Relaxed point defects in Cu2HgSiTe2Se2 (C2)

Each is one defect in a periodic cell, named by the atoms that it adds and removes. Nearby atoms may have rearranged, and its site needn't be the most stable one. Unless it was free, the lattice is the bulk crystal's, which may come from another functional.

One interstitial C atom (CCu12Hg6Se12Si6Te12, charge -2), loosely relaxed in r2SCAN+rVV10:
49
Lattice="-3.6692 8.8982 -5.2832 3.6692 8.8982 5.2832 5.3229 0 -10.552" pbc="T T T"
C 1.947 9.871 -13.998
Se 2.872 11.493 -13.592
Si 0.5 9.089 -13.217
Cu 3.001 5.848 -11.776
Cu 3.216 12.4 -11.493
Te 1.226 7.625 -11.245
Hg 4.84 1.47 -10.653
Te 3.504 4.386 -9.793
Te 3.292 10.612 -9.761
Cu 1.461 8.943 -9.078
Se -0.418 10.315 -8.456
Se 5.919 7.267 -8.449
Se 5.905 13.279 -8.27
Si 4.048 5.998 -7.961
Si 4.005 12.017 -7.812
Se 2.172 7.254 -7.489
Se 2.015 13.127 -7.312
Cu 0.333 5.832 -6.861
Cu 6.502 8.766 -6.656
Cu 0.05 11.849 -6.59
Te -1.361 7.651 -6.189
Te 4.759 10.5 -5.948
Te 4.75 4.792 -5.829
Hg 2.693 2.961 -5.355
Hg 2.312 9.1 -5.402
Hg 2.806 14.802 -5.325
Te 0.588 4.687 -4.593
Te 6.815 7.515 -4.4
Te 0.203 10.56 -4.37
Cu -1.92 8.609 -3.837
Cu 5.243 11.806 -3.811
Cu 4.98 5.945 -3.563
Se 3.155 7.411 -3.189
Se 3.319 13.153 -3.243
Si 1.367 0.108 -2.858
Si 1.307 12.129 -2.668
Si 1.361 6.111 -2.607
Se -0.635 7.281 -2.2
Se 5.84 10.22 -2.103
Se -0.287 13.627 -1.982
Cu 3.9 8.92 -1.486
Te 2.107 10.628 -0.785
Te 1.795 4.527 -0.743
Hg 0.009 8.838 -0.088
Hg 0.234 15.112 0.321
Te 4.258 7.484 0.567
Cu 2.36 12.044 1.304
Cu 2.424 5.848 1.363
Se 3 10.127 2.667

One interstitial C atom (CCu12Hg6Se12Si6Te12, charge -1, atomic moments summing to 0.7 μB), loosely relaxed in r2SCAN+rVV10:
49
Lattice="-3.6692 8.8982 -5.2832 3.6692 8.8982 5.2832 5.3229 0 -10.552" pbc="T T T"
C 1.858 9.851 -14.093
Se 3.039 10.195 -12.617
Cu 3.003 5.996 -11.983
Cu 3.237 12.34 -11.633
Te 1.179 7.679 -11.35
Hg 5.24 8.863 -10.62
Hg 5.301 14.79 -10.415
Hg 5.335 2.635 -10.158
Te 3.28 4.637 -9.858
Te 3.235 10.683 -9.599
Cu 1.417 8.896 -9.102
Se 5.867 7.325 -8.461
Se -0.459 10.253 -8.432
Se 5.931 13.244 -8.309
Si 4.061 0.091 -8.163
Si 3.992 6.081 -7.938
Si 3.995 12.101 -7.721
Se 2.084 7.294 -7.432
Se 2.045 13.275 -7.313
Cu 0.246 5.888 -6.761
Cu 6.572 8.883 -6.771
Cu 0.2 11.849 -6.726
Te -1.589 7.571 -6.1
Te 4.721 4.6 -6.002
Te 4.798 10.543 -5.913
Hg 2.634 2.79 -5.376
Hg 2.633 8.847 -5.269
Hg 2.773 14.956 -5.291
Te 0.564 4.565 -4.611
Te 6.743 7.485 -4.637
Te 0.507 10.534 -4.574
Cu -1.68 9.051 -4.082
Cu 4.983 5.837 -3.784
Cu 5.164 11.892 -3.799
Se 3.272 13.236 -3.205
Se 3.191 7.252 -3.117
Si 1.257 0.173 -2.703
Si 1.299 5.999 -2.654
Si 1.338 12.066 -2.711
Se -0.526 7.31 -2.287
Se 5.805 10.195 -2.236
Se -0.4 13.492 -2.246
Cu 3.873 8.942 -1.525
Te 2.059 10.59 -0.779
Te 1.966 4.503 -0.735
Te 4.199 7.637 0.633
Cu 2.365 5.99 1.266
Cu 2.406 11.843 1.426
Se 3.075 10.294 3.131

One interstitial C atom (CCu12Hg6Se12Si6Te12, charge +1, atomic moments summing to 0.7 μB), loosely relaxed in r2SCAN+rVV10:
49
Lattice="-3.6692 8.8982 -5.2832 3.6692 8.8982 5.2832 5.3229 0 -10.552" pbc="T T T"
C 1.635 10.347 -13.131
Cu 2.625 11.65 -12.126
Cu 2.885 5.911 -11.999
Te 1.114 7.59 -11.225
Hg 5.274 14.807 -10.584
Hg 5.287 8.911 -10.513
Te 3.106 4.642 -9.762
Te 3.151 10.561 -9.802
Cu 1.426 8.838 -9.045
Se 5.921 7.288 -8.425
Se -0.41 10.268 -8.419
Se 5.892 13.265 -8.427
Si 4.023 6.108 -7.894
Si 3.999 12.047 -7.917
Si 3.923 0.247 -7.716
Se 2.107 7.277 -7.372
Se 2.091 13.235 -7.386
Cu 0.289 5.829 -6.761
Cu 6.559 8.801 -6.688
Cu 0.221 11.84 -6.724
Te -1.525 7.495 -6.088
Te 4.809 4.68 -5.962
Te 4.868 10.588 -6.029
Hg 2.889 8.789 -5.298
Hg 2.68 3.003 -5.245
Hg 2.663 14.787 -5.241
Te 0.766 10.545 -4.611
Te 0.539 4.644 -4.518
Te 6.95 7.69 -4.437
Cu -0.859 8.716 -3.97
Se -2.575 10.429 -3.982
Cu 5.202 5.953 -3.772
Cu 5.057 11.76 -3.778
Se 3.308 7.314 -3.124
Se 3.214 13.184 -3.134
Si 1.386 6.134 -2.653
Si 1.368 0.162 -2.641
Si 1.296 11.996 -2.604
Se -0.55 7.292 -2.097
Se -0.664 13.126 -2.082
Se 5.641 10.274 -2.003
Cu 3.82 8.847 -1.373
Te 2.176 4.693 -0.733
Te 2.088 10.573 -0.682
Hg -0.236 3.365 -0.585
Te 4.21 7.56 0.781
Cu 2.449 5.853 1.531
Cu 2.415 11.864 1.488
Se 3.059 10.191 3.099

One interstitial Co atom (CoCu12Hg6Se12Si6Te12, charge +3, atomic moments summing to 3.6 μB), loosely relaxed in r2SCAN+rVV10:
49
Lattice="-3.6692 8.8982 -5.2832 3.6692 8.8982 5.2832 5.3229 0 -10.552" pbc="T T T"
Se 2.255 10.222 -13.701
Cu 2.91 5.863 -11.995
Cu 2.904 11.787 -12.011
Te 1.16 7.602 -11.221
Te 3.221 10.448 -9.86
Te 3.261 4.623 -9.823
Cu 1.364 8.875 -8.973
Co -0.389 6.948 -8.915
Se -0.466 10.332 -8.466
Se 5.995 7.322 -8.447
Se 5.898 13.228 -8.442
Si 4.056 11.909 -7.994
Si 3.992 0.157 -7.904
Si 4.08 6.11 -7.947
Se 2.019 13.035 -7.647
Se 2.16 7.315 -7.337
Cu 0.291 5.959 -6.675
Cu 6.577 8.866 -6.716
Cu 0.177 11.791 -6.703
Te 4.845 4.637 -6.046
Te -1.522 7.646 -6.001
Te 4.821 10.573 -5.978
Hg 2.808 14.451 -5.745
Hg 2.682 3.015 -5.387
Hg 2.73 8.933 -5.17
Te 0.551 4.606 -4.547
Te 6.919 7.574 -4.532
Te 0.568 10.573 -4.516
Cu 5.093 5.919 -3.882
Cu -1.182 8.862 -3.764
Cu 5.137 11.875 -3.786
Se 3.285 7.285 -3.117
Se 3.298 13.29 -3.125
Si 1.308 0.24 -2.6
Si 1.363 6.071 -2.635
Si 1.359 12.05 -2.606
Se -0.559 7.258 -2.115
Se 5.749 10.248 -2.118
Se -0.568 13.206 -2.105
Cu 3.949 8.816 -1.388
Te 2.166 4.652 -0.672
Te 2.189 10.561 -0.727
Hg 0.072 2.945 0.035
Hg 0.068 8.859 -0.046
Hg 0.041 14.809 -0.031
Te 4.412 7.564 0.794
Cu 2.559 5.933 1.495
Cu 2.421 11.832 1.468
Se 3.067 10.32 3.195

One interstitial Co atom (CoCu12Hg6Se12Si6Te12, charge +1, atomic moments summing to 2 μB), loosely relaxed in r2SCAN+rVV10:
49
Lattice="-3.6692 8.8982 -5.2832 3.6692 8.8982 5.2832 5.3229 0 -10.552" pbc="T T T"
Se 2.23 10.244 -13.754
Cu 2.869 5.927 -12.045
Cu 2.629 11.742 -11.969
Te 1.129 7.625 -11.288
Hg 5.274 14.808 -10.536
Te 3.246 4.687 -9.85
Te 3.202 10.563 -9.809
Cu 1.428 8.88 -9.09
Se -0.416 10.313 -8.456
Se 5.913 7.324 -8.44
Se 5.906 13.243 -8.432
Si 3.994 0.161 -7.919
Si 3.993 6.141 -7.918
Si 3.992 12.055 -7.918
Se 2.071 7.322 -7.398
Se 2.079 13.245 -7.403
Cu 0.148 5.911 -6.815
Cu 6.554 8.881 -6.745
Cu 0.212 11.866 -6.75
Te 4.741 4.688 -5.987
Te -1.565 7.624 -6.04
Te 4.781 10.564 -6.026
Hg 2.608 3.01 -5.285
Hg 2.649 8.908 -5.278
Hg 2.711 14.811 -5.301
Te 0.508 4.694 -4.551
Te 0.53 10.601 -4.561
Te 6.854 7.625 -4.549
Cu 5.354 11.745 -3.867
Cu 5.115 5.927 -3.79
Cu -1.192 8.873 -3.815
Se 3.245 7.32 -3.17
Se 3.42 13.183 -3.212
Si 1.332 0.263 -2.643
Si 1.331 6.141 -2.644
Si 1.33 12.044 -2.643
Co 1.328 14.25 -2.633
Se -0.583 7.319 -2.118
Se 5.756 10.243 -2.085
Se -0.763 13.181 -2.075
Cu 3.856 8.873 -1.472
Te 2.151 4.696 -0.734
Te 2.134 10.599 -0.726
Hg 0.054 3.009 -0.004
Hg 0.011 8.909 -0.009
Te 4.228 7.627 0.752
Cu 2.516 5.914 1.53
Cu 2.448 11.863 1.465
Se 3.078 10.31 3.17

One interstitial Co atom (CoCu12Hg6Se12Si6Te12, charge -1), loosely relaxed in r2SCAN+rVV10:
49
Lattice="-3.6692 8.8982 -5.2832 3.6692 8.8982 5.2832 5.3229 0 -10.552" pbc="T T T"
Se 2.285 10.202 -13.597
Cu 2.727 5.987 -12.01
Cu 2.844 11.854 -11.993
Te 1.075 7.79 -11.471
Hg 5.313 8.899 -10.558
Te 3.045 4.61 -9.891
Te 3.175 10.559 -9.81
Cu 1.429 8.774 -9.179
Se 5.843 7.248 -8.458
Se 5.885 13.285 -8.45
Se -0.377 10.259 -8.394
Si 3.97 5.994 -7.953
Si 3.977 12.09 -7.966
Se 2.064 7.227 -7.455
Se 2.135 13.266 -7.302
Cu 0.256 5.807 -6.683
Cu 0.33 11.796 -6.714
Cu 6.288 8.711 -6.619
Te 4.771 4.642 -5.969
Te -1.476 7.601 -5.996
Te 4.598 10.55 -6.028
Co 7.127 11.086 -5.567
Hg 2.694 2.888 -5.304
Hg 2.481 8.704 -5.277
Hg 3.03 14.963 -5.118
Te 0.56 4.565 -4.459
Te 6.814 7.523 -4.45
Te 0.525 10.56 -4.481
Cu -1.222 8.806 -3.781
Cu 5.11 11.705 -3.806
Cu 5.021 5.826 -3.715
Si 7.416 9.93 -3.749
Se 3.242 7.312 -3.109
Se 3.24 13.175 -3.111
Si 1.331 0.231 -2.561
Si 1.344 6.098 -2.597
Si 1.328 12.033 -2.575
Se -0.59 7.237 -2.075
Se 5.749 10.201 -2.092
Se -0.584 13.228 -2.072
Cu 3.87 8.822 -1.373
Te 2.385 4.779 -0.698
Te 2.132 10.57 -0.658
Hg 0.38 3.15 0.002
Hg 0.008 14.939 -0.032
Te 4.312 7.615 0.826
Cu 2.504 5.978 1.569
Cu 2.387 11.812 1.6
Se 2.861 10.073 3.156

One interstitial Co atom (CoCu12Hg6Se12Si6Te12, charge -3), loosely relaxed in r2SCAN+rVV10:
49
Lattice="-3.6692 8.8982 -5.2832 3.6692 8.8982 5.2832 5.3229 0 -10.552" pbc="T T T"
Se 2.224 10.28 -13.727
Cu 2.942 5.727 -12.163
Cu 2.92 11.84 -12.064
Te 1.292 7.567 -11.29
Hg 4.921 14.769 -10.752
Hg 5.19 3.245 -10.36
Hg 5.057 8.225 -10.233
Te 3.042 4.839 -9.771
Te 3.162 10.669 -9.799
Co 3.045 7.174 -9.069
Cu 1.375 9.04 -9.069
Se 5.81 13.251 -8.632
Se -0.497 10.397 -8.511
Se 6.694 7.171 -7.864
Si 3.961 12.093 -7.919
Si 3.985 0.242 -7.791
Si 4.443 6.839 -7.475
Se 1.345 7.294 -7.514
Se 2.088 13.28 -7.285
Cu -0.323 5.843 -6.76
Cu 0.267 11.773 -6.681
Cu 6.794 9.182 -6.582
Te 4.858 4.672 -6.049
Te -1.929 7.638 -6.037
Te 4.851 10.726 -6.006
Hg 3.232 8.295 -5.723
Hg 2.693 3.161 -5.355
Hg 2.849 14.805 -5.148
Te 0.442 4.589 -4.686
Te 0.803 10.246 -4.718
Te 6.77 7.74 -4.369
Cu -1.224 8.916 -3.946
Cu 5.103 5.819 -3.778
Cu 5.07 11.919 -3.776
Se 3.208 7.216 -3.15
Se 3.095 13.035 -3.078
Si 1.277 6.023 -2.773
Si 1.293 0.273 -2.698
Si 1.253 11.679 -2.718
Se -0.619 7.187 -2.382
Se -0.538 13.062 -2.36
Se 5.708 10.338 -2.08
Cu 3.797 8.932 -1.519
Te 2.109 4.589 -0.814
Te 1.782 10.258 -0.702
Te 4.381 7.674 0.627
Cu 2.73 5.861 1.242
Cu 2.317 11.778 1.267
Se 3.214 10.539 3.129

One interstitial Co atom (CoCu12Hg6Se12Si6Te12, charge -2, atomic moments summing to 1 μB), loosely relaxed in r2SCAN+rVV10:
49
Lattice="-3.6692 8.8982 -5.2832 3.6692 8.8982 5.2832 5.3229 0 -10.552" pbc="T T T"
Se 2.336 10.16 -13.547
Cu 2.711 6.038 -12.025
Cu 2.839 11.852 -11.977
Te 1.058 7.833 -11.472
Hg 5.292 8.901 -10.539
Te 3.047 4.657 -9.913
Te 3.166 10.567 -9.79
Cu 1.427 8.774 -9.169
Se 5.827 7.247 -8.439
Se -0.391 10.242 -8.375
Se 5.888 13.273 -8.419
Si 3.952 5.974 -7.971
Si 3.97 12.079 -7.941
Se 2.061 7.222 -7.452
Se 2.123 13.264 -7.31
Cu 0.244 5.82 -6.67
Cu 0.332 11.787 -6.712
Cu 6.308 8.702 -6.598
Te 4.743 4.626 -5.97
Te -1.489 7.605 -5.99
Te 4.617 10.58 -6.001
Co 7.133 11.084 -5.624
Hg 2.683 2.832 -5.319
Hg 2.539 8.705 -5.298
Hg 3.022 14.984 -5.126
Te 0.581 4.571 -4.456
Te 0.561 10.54 -4.494
Te 6.851 7.49 -4.439
Cu -1.189 8.802 -3.776
Si 7.445 9.949 -3.781
Cu 5.105 11.772 -3.779
Cu 5.035 5.84 -3.731
Se 3.249 7.315 -3.106
Se 3.212 13.199 -3.098
Si 1.297 0.231 -2.557
Si 1.359 6.096 -2.591
Si 1.316 12.026 -2.588
Se -0.572 7.239 -2.073
Se 5.717 10.211 -2.104
Se -0.595 13.215 -2.08
Cu 3.881 8.826 -1.366
Te 2.39 4.774 -0.698
Te 2.112 10.561 -0.683
Hg 0.398 3.11 0.037
Hg 0.009 14.891 -0.019
Te 4.294 7.603 0.833
Cu 2.391 11.838 1.543
Cu 2.483 5.978 1.574
Se 2.837 10.077 3.073

One interstitial Co atom (CoCu12Hg6Se12Si6Te12, atomic moments summing to 1.1 μB), relaxed in r2SCAN+rVV10:
49
Lattice="-3.6692 8.8982 -5.2832 3.6692 8.8982 5.2832 5.3229 0 -10.552" pbc="T T T"
Se 2.221 10.252 -13.716
Cu 2.852 5.933 -12.058
Cu 2.602 11.749 -11.926
Te 1.078 7.594 -11.283
Te 3.282 4.695 -9.869
Te 3.19 10.558 -9.79
Cu 1.406 8.871 -9.1
Se -0.422 10.333 -8.472
Se 5.889 13.269 -8.47
Se 5.926 7.301 -8.422
Si 3.993 0.146 -7.919
Si 3.992 6.142 -7.92
Si 3.993 12.073 -7.918
Se 2.059 7.301 -7.415
Se 2.096 13.267 -7.368
Cu 0.096 5.899 -6.81
Cu 6.577 8.871 -6.736
Cu 0.242 11.855 -6.746
Te 4.705 4.698 -5.969
Te -1.513 7.701 -6.036
Te 4.791 10.557 -6.045
Hg 2.576 3.015 -5.303
Hg 2.632 8.91 -5.32
Hg 2.629 14.816 -5.145
Te 6.908 7.594 -4.555
Te 0.533 10.579 -4.553
Te 0.478 4.701 -4.547
Cu 5.383 11.75 -3.909
Cu 5.135 5.933 -3.777
Cu -1.204 8.889 -3.771
Se 3.243 7.318 -3.188
Se 3.452 13.133 -3.174
Si 1.331 0.282 -2.642
Si 1.332 6.138 -2.643
Si 1.331 12.048 -2.643
Co 1.331 14.184 -2.644
Se -0.581 7.318 -2.099
Se 5.763 10.25 -2.122
Se -0.791 13.133 -2.113
Cu 3.865 8.889 -1.514
Te 2.182 4.7 -0.737
Te 2.127 10.578 -0.732
Hg 0.033 14.815 -0.142
Hg 0.086 3.015 0.017
Hg 0.028 8.91 0.035
Te 4.176 7.701 0.751
Cu 2.566 5.901 1.524
Cu 2.419 11.856 1.461
Se 3.083 10.333 3.187

One interstitial Co atom (CoCu12Hg6Se12Si6Te12, charge +2, atomic moments summing to 2.8 μB), loosely relaxed in r2SCAN+rVV10:
49
Lattice="-3.6692 8.8982 -5.2832 3.6692 8.8982 5.2832 5.3229 0 -10.552" pbc="T T T"
Se 2.257 10.23 -13.698
Cu 2.91 5.854 -12.02
Cu 2.918 11.788 -12.008
Te 1.151 7.583 -11.254
Te 3.233 10.424 -9.877
Te 3.241 4.643 -9.817
Cu 1.354 8.833 -9.008
Se 5.999 7.314 -8.426
Se -0.454 10.3 -8.441
Se 5.915 13.198 -8.446
Si 4.054 11.898 -8.011
Si 3.99 0.171 -7.897
Si 4.069 6.123 -7.941
Se 2.019 13.013 -7.679
Se 2.169 7.333 -7.32
Cu 0.281 5.98 -6.689
Cu 6.577 8.888 -6.709
Cu 0.175 11.796 -6.698
Te 4.843 4.631 -6.054
Te -1.531 7.644 -5.986
Te 4.812 10.588 -5.987
Hg 2.783 14.435 -5.78
Hg 2.693 2.997 -5.341
Hg 2.719 8.939 -5.155
Te 0.564 4.626 -4.549
Te 6.918 7.59 -4.533
Te 0.572 10.579 -4.51
Cu 5.102 5.923 -3.894
Cu -1.183 8.865 -3.771
Cu 5.131 11.873 -3.794
Co 3.23 15.82 -3.68
Se 3.294 7.283 -3.114
Se 3.295 13.29 -3.118
Si 1.297 0.244 -2.583
Si 1.363 6.082 -2.628
Si 1.365 12.054 -2.6
Se -0.56 7.257 -2.123
Se 5.749 10.262 -2.117
Se -0.558 13.216 -2.094
Cu 3.964 8.812 -1.388
Te 2.173 4.664 -0.692
Te 2.19 10.549 -0.725
Hg 0.088 8.836 -0.039
Hg 0.03 14.807 0.002
Hg 0.065 2.992 0.068
Te 4.404 7.573 0.809
Cu 2.556 5.927 1.491
Cu 2.463 11.822 1.458
Se 3.075 10.339 3.221

One interstitial Fe atom (Cu12FeHg6Se12Si6Te12, charge +2, atomic moments summing to 3.8 μB), loosely relaxed in r2SCAN+rVV10:
49
Lattice="-3.6692 8.8982 -5.2832 3.6692 8.8982 5.2832 5.3229 0 -10.552" pbc="T T T"
Se 2.232 10.238 -13.783
Cu 2.906 5.917 -12.011
Cu 2.689 11.74 -12.01
Te 1.184 7.658 -11.295
Hg 5.168 14.835 -10.295
Te 3.218 4.664 -9.827
Te 3.206 10.57 -9.82
Cu 1.441 8.88 -9.078
Se 5.912 7.311 -8.451
Se -0.416 10.289 -8.466
Se 5.937 13.207 -8.378
Si 3.986 0.189 -7.915
Si 3.994 6.127 -7.916
Si 3.989 12.037 -7.916
Se 2.084 7.323 -7.389
Se 2.055 13.22 -7.442
Cu 0.204 5.894 -6.812
Cu 6.551 8.885 -6.778
Cu 0.187 11.852 -6.777
Te -1.608 7.558 -6.064
Te 4.771 4.665 -6.006
Te 4.771 10.557 -6.023
Hg 2.815 14.8 -5.457
Hg 2.631 3.042 -5.265
Hg 2.631 8.928 -5.264
Te 0.493 10.6 -4.583
Te 0.517 4.694 -4.546
Te 6.786 7.677 -4.546
Cu 5.089 5.913 -3.818
Cu -1.202 8.84 -3.818
Cu 5.303 11.727 -3.842
Se 3.234 7.31 -3.181
Se 3.37 13.167 -3.223
Si 1.317 12.027 -2.654
Fe 1.337 14.519 -2.723
Si 1.329 0.269 -2.642
Si 1.326 6.147 -2.633
Se -0.579 7.323 -2.104
Se 5.754 10.257 -2.044
Se -0.672 13.196 -1.999
Cu 3.855 8.859 -1.5
Te 2.148 4.681 -0.733
Te 2.153 10.599 -0.72
Hg 0.028 3.024 -0.008
Hg 0.022 8.932 -0.003
Te 4.247 7.581 0.751
Cu 2.473 5.874 1.542
Cu 2.476 11.856 1.462
Se 3.076 10.299 3.165

One interstitial Fe atom (Cu12FeHg6Se12Si6Te12, charge +4, atomic moments summing to 3.7 μB), loosely relaxed in r2SCAN+rVV10:
49
Lattice="-3.6692 8.8982 -5.2832 3.6692 8.8982 5.2832 5.3229 0 -10.552" pbc="T T T"
Se 2.233 10.277 -13.641
Cu 2.863 11.873 -11.97
Cu 2.873 5.922 -11.949
Te 1.091 7.639 -11.309
Hg 5.35 14.853 -10.491
Te 3.441 4.586 -9.824
Te 3.233 10.565 -9.827
Fe 1.284 5.964 -9.2
Cu 1.497 8.835 -9.097
Se -0.394 10.242 -8.461
Se 5.968 7.358 -8.419
Se 5.883 13.257 -8.384
Si 3.916 0.249 -7.983
Si 4.124 6.112 -7.868
Si 3.983 12.024 -7.887
Se 2.028 13.194 -7.41
Se 2.168 7.332 -7.339
Cu 0.146 11.837 -6.766
Cu 0.274 5.943 -6.73
Cu 6.576 8.898 -6.713
Te -1.547 7.615 -6.023
Te 4.832 10.603 -5.968
Te 4.789 4.648 -5.937
Hg 2.499 14.804 -5.386
Hg 2.652 2.987 -5.209
Hg 2.764 9.141 -4.91
Te 0.454 10.601 -4.564
Te 0.521 4.652 -4.544
Te 6.86 7.611 -4.538
Cu 5.117 5.926 -3.771
Cu -1.271 8.864 -3.821
Cu 5.192 11.94 -3.795
Se 3.232 7.269 -3.116
Se 3.29 13.241 -3.118
Si 1.353 0.143 -2.682
Si 1.276 6.102 -2.627
Si 1.183 12.03 -2.616
Se -0.624 7.33 -2.109
Se 5.718 10.331 -2.077
Se -0.639 13.308 -2.077
Cu 3.843 8.931 -1.501
Te 2.075 4.656 -0.701
Te 2.089 10.613 -0.734
Hg 0.295 2.616 -0.14
Hg 0.016 8.877 -0.007
Te 4.175 7.632 0.676
Cu 2.395 11.889 1.438
Cu 2.451 5.925 1.464
Se 3.074 10.235 3.043

One interstitial Fe atom (Cu12FeHg6Se12Si6Te12, atomic moments summing to 2.2 μB), loosely relaxed in r2SCAN+rVV10:
49
Lattice="-3.6692 8.8982 -5.2832 3.6692 8.8982 5.2832 5.3229 0 -10.552" pbc="T T T"
Se 2.234 10.205 -13.741
Cu 2.862 5.937 -12.056
Cu 2.678 11.757 -12.011
Te 1.071 7.584 -11.29
Hg 5.147 14.785 -10.456
Te 3.28 4.721 -9.86
Te 3.186 10.542 -9.837
Cu 1.406 8.862 -9.108
Se 5.919 7.304 -8.435
Se -0.442 10.278 -8.426
Se 5.905 13.215 -8.417
Si 3.98 0.159 -7.901
Si 3.982 6.161 -7.907
Si 3.975 12.029 -7.949
Se 2.059 13.217 -7.488
Se 2.076 7.356 -7.377
Cu 0.197 5.923 -6.801
Cu 6.557 8.909 -6.792
Cu 0.233 11.834 -6.744
Te -1.631 7.561 -6.053
Te 4.712 4.658 -6.012
Te 4.753 10.553 -6.047
Hg 2.683 14.693 -5.332
Hg 2.593 3.011 -5.214
Hg 2.597 8.952 -5.224
Te 6.792 7.677 -4.556
Te 0.503 4.72 -4.527
Te 0.485 10.618 -4.526
Cu 5.445 11.716 -3.922
Cu 5.069 5.93 -3.848
Cu -1.185 8.816 -3.846
Se 3.227 7.319 -3.151
Se 3.56 13.066 -3.091
Fe 1.593 14.376 -2.959
Si 1.327 12.16 -2.651
Si 1.278 0.264 -2.608
Si 1.319 6.138 -2.601
Se -0.585 7.326 -2.086
Se 5.775 10.273 -2.075
Se -0.746 13.204 -2.02
Cu 3.88 8.891 -1.481
Te 2.113 10.609 -0.76
Te 2.191 4.687 -0.716
Hg 0.056 8.941 0.023
Hg 0.087 3.032 0.066
Te 4.162 7.688 0.791
Cu 2.455 11.847 1.432
Cu 2.535 5.876 1.539
Se 3.07 10.374 3.215

One interstitial Fe atom (Cu12FeHg6Se12Si6Te12, charge -2, atomic moments summing to 3.6 μB), loosely relaxed in r2SCAN+rVV10:
49
Lattice="-3.6692 8.8982 -5.2832 3.6692 8.8982 5.2832 5.3229 0 -10.552" pbc="T T T"
Se 2.365 9.661 -13.054
Cu 2.839 11.838 -12.207
Cu 2.731 6.046 -12.078
Te 0.879 7.659 -11.442
Hg 5.209 8.846 -10.534
Hg 5.281 14.929 -10.54
Te 2.991 4.777 -9.872
Te 3.154 10.615 -9.836
Hg 5.84 3.224 -9.56
Cu 1.44 8.764 -9.248
Si 3.99 0.969 -8.85
Se -0.417 10.207 -8.462
Se 5.904 13.26 -8.451
Se 5.852 7.25 -8.441
Si 3.96 12.1 -7.972
Si 3.934 6.06 -7.917
Se 2.075 7.336 -7.412
Se 2.095 13.253 -7.352
Cu 6.55 8.879 -6.757
Cu 0.267 11.796 -6.836
Cu 0.253 5.904 -6.739
Te 4.677 10.561 -6.08
Te 4.759 4.594 -6.014
Te -1.538 7.611 -6.038
Fe 7.276 11.215 -5.411
Hg 2.626 2.863 -5.341
Hg 2.493 8.831 -5.212
Hg 2.879 14.813 -4.992
Te 0.568 4.628 -4.564
Te 0.463 10.638 -4.555
Te 6.812 7.606 -4.544
Cu -1.194 8.835 -3.86
Cu 5.081 5.833 -3.806
Cu 5.088 11.759 -3.818
Se 3.272 7.306 -3.178
Se 3.22 13.088 -3
Si 1.375 6.092 -2.657
Si 1.289 0.198 -2.641
Si 1.288 11.976 -2.557
Se -0.549 7.24 -2.152
Se 5.75 10.201 -2.131
Se -0.566 13.248 -2.069
Cu 3.939 8.79 -1.423
Te 2.249 4.677 -0.838
Te 2.079 10.442 -0.719
Te 4.178 7.573 0.801
Cu 2.401 11.851 1.375
Cu 2.401 5.848 1.456
Se 3.078 10.372 3.138

One interstitial Fe atom (Cu12FeHg6Se12Si6Te12, charge -4, atomic moments summing to 2.1 μB), loosely relaxed in r2SCAN+rVV10:
49
Lattice="-3.6692 8.8982 -5.2832 3.6692 8.8982 5.2832 5.3229 0 -10.552" pbc="T T T"
Se 2.149 10.107 -13.516
Cu 2.869 5.903 -11.978
Cu 2.566 11.825 -11.866
Te 0.892 7.326 -11.185
Te 3.524 4.604 -9.87
Te 3.155 10.541 -9.78
Cu 1.348 8.823 -9.185
Se -0.505 10.221 -8.499
Se 5.862 7.364 -8.378
Se 5.911 13.197 -8.404
Si 4.004 6.118 -7.908
Si 4.012 12.012 -7.891
Si 3.989 17.644 -7.885
Se 2.136 7.35 -7.451
Se 2.086 13.184 -7.398
Cu 0.246 6.009 -6.783
Cu 0.207 11.719 -6.768
Cu 6.656 8.813 -6.629
Te 4.86 10.529 -6.015
Te 4.507 4.631 -5.925
Te -1.219 7.886 -5.881
Hg 2.491 9.107 -5.376
Hg 2.389 2.81 -5.308
Hg 2.262 14.403 -4.903
Te 7.115 7.348 -4.602
Te 0.452 4.701 -4.514
Te 0.593 10.792 -4.415
Cu 5.483 11.792 -3.918
Cu 5.148 5.928 -3.804
Cu -1.1 9.042 -3.554
Se 3.219 7.338 -3.294
Si 1.33 6.15 -2.671
Se -1.173 12.887 -2.675
Se 3.788 12.928 -2.74
Si 1.288 12.958 -2.657
Fe 1.306 15.423 -2.667
Si 1.321 17.768 -2.653
Se 5.827 10.105 -2.243
Se -0.553 7.327 -2.006
Cu 3.697 9.087 -1.769
Te 2.028 10.826 -0.898
Te 2.191 4.705 -0.829
Hg 0.373 14.378 -0.405
Hg 0.322 2.761 0.055
Hg 0.174 9.1 0.069
Te 3.857 7.908 0.562
Cu 2.404 6.019 1.434
Cu 2.443 11.723 1.475
Se 3.169 10.231 3.215

One interstitial Fe atom (Cu12FeHg6Se12Si6Te12, charge -3, atomic moments summing to 2.9 μB), loosely relaxed in r2SCAN+rVV10:
49
Lattice="-3.6692 8.8982 -5.2832 3.6692 8.8982 5.2832 5.3229 0 -10.552" pbc="T T T"
Se 2.36 10.016 -13.252
Cu 2.82 6.112 -11.964
Cu 2.921 11.925 -11.967
Te 1.017 7.759 -11.423
Hg 5.318 8.883 -10.528
Te 3.399 4.614 -9.999
Te 3.226 10.609 -9.775
Cu 1.476 8.799 -9.191
Si 3.92 1.075 -8.997
Se 5.778 7.209 -8.422
Se 5.817 13.382 -8.38
Se -0.292 10.224 -8.344
Si 3.946 5.918 -7.94
Si 3.931 12.141 -7.903
Se 2.067 7.198 -7.483
Se 2.108 13.346 -7.277
Cu 0.266 11.918 -6.754
Cu 0.285 5.798 -6.644
Cu 6.13 8.706 -6.62
Te -1.478 7.532 -6.026
Te 4.442 10.569 -5.962
Te 4.738 4.589 -5.938
Fe 7.044 11.065 -5.652
Hg 2.719 2.704 -5.231
Hg 2.468 8.512 -5.208
Hg 2.817 15.106 -4.984
Te 0.6 10.569 -4.592
Te 0.634 4.534 -4.458
Te 6.836 7.566 -4.469
Cu -1.226 8.88 -3.898
Cu 5.172 11.916 -3.899
Cu 5.058 5.872 -3.749
Se 3.265 13.206 -3.101
Se 3.267 7.279 -3.004
Si 1.353 12.023 -2.663
Si 1.352 6.05 -2.538
Si 1.207 0.527 -2.305
Se 5.748 10.303 -2.181
Se -0.531 7.319 -2.148
Se -0.544 13.249 -2.148
Cu 3.973 8.878 -1.326
Te 2.113 10.589 -0.753
Te 2.144 4.697 -0.615
Hg 0.876 2.048 -0.226
Hg -0.031 14.932 -0.051
Te 4.247 7.764 0.951
Cu 2.26 11.996 1.388
Cu 2.486 6.034 1.531
Se 2.441 10.125 2.831
